Relaxed crystal structures

Zn2Ge2As3P (C2), relaxed in HSE06:
{"group": "C2", "cell": {"a": 12.41, "b": 5.655, "c": 5.631, "beta": 116.71}, "sites": [["Zn", "4c", 0.1209, 0, 0.8613], ["Ge", "4c", 0.1235, 0.4861, 0.3785], ["As", "2a", 0, 0.7362, 0], ["As", "4c", 0.2499, 0.2402, 0.2518], ["P", "2b", 0, 0.2517, 0.5]]}

B5As4P (I-4m2), relaxed in HSE06:
{"group": "I-4m2", "cell": {"a": 3.338, "c": 23.616}, "sites": [["P", "2a", 0, 0, 0], ["As", "4e", 0, 0, 0.4022], ["As", "4e", 0, 0, 0.1993], ["B", "4f", 0, 0.5, 0.0464], ["B", "4f", 0, 0.5, 0.6485], ["B", "2c", 0, 0.5, 0.25]]}

B3As2P (I-4m2), relaxed in HSE06:
{"group": "I-4m2", "cell": {"a": 3.314, "c": 14.075}, "sites": [["P", "2a", 0, 0, 0], ["As", "4e", 0, 0, 0.3354], ["B", "4f", 0, 0.5, 0.0782], ["B", "2d", 0, 0.5, 0.75]]}

InGaP2 (P-4m2), relaxed in HSE06:
{"group": "P-4m2", "cell": {"a": 4.006, "c": 5.713}, "sites": [["Ga", "1a", 0, 0, 0], ["In", "1c", 0.5, 0.5, 0.5], ["P", "2g", 0, 0.5, 0.2296]]}

B4AsP3 (P-43m), relaxed in HSE06:
{"group": "P-43m", "cell": {"a": 4.585}, "sites": [["As", "1a", 0, 0, 0], ["P", "3c", 0, 0.5, 0.5], ["B", "4e", 0.2561, 0.2561, 0.2561]]}

B4As3P (P-4m2), relaxed in HSE06:
{"group": "P-4m2", "cell": {"a": 3.329, "c": 9.425}, "sites": [["P", "1a", 0, 0, 0], ["As", "2f", 0.5, 0.5, 0.2453], ["As", "1d", 0, 0, 0.5], ["B", "2g", 0, 0.5, 0.1165], ["B", "2g", 0, 0.5, 0.6274]]}

B2AsP (P-42c), relaxed in HSE06:
{"group": "P-42c", "cell": {"a": 4.647, "c": 9.282}, "sites": [["As", "2e", 0, 0, 0], ["As", "2d", 0, 0.5, 0.25], ["P", "2f", 0.5, 0.5, 0], ["P", "2b", 0.5, 0, 0.25], ["B", "8n", 0.2654, 0.2471, 0.125]]}

B2AsP (Pna21), relaxed in HSE06:
{"group": "Pna2_1", "cell": {"a": 5.657, "b": 6.541, "c": 5.414}, "sites": [["P", "4a", 0.0803, 0.1254, 0], ["As", "4a", 0.0856, 0.6243, 0.0011], ["B", "4a", 0.0751, 0.1165, 0.3653], ["B", "4a", 0.092, 0.6337, 0.3843]]}
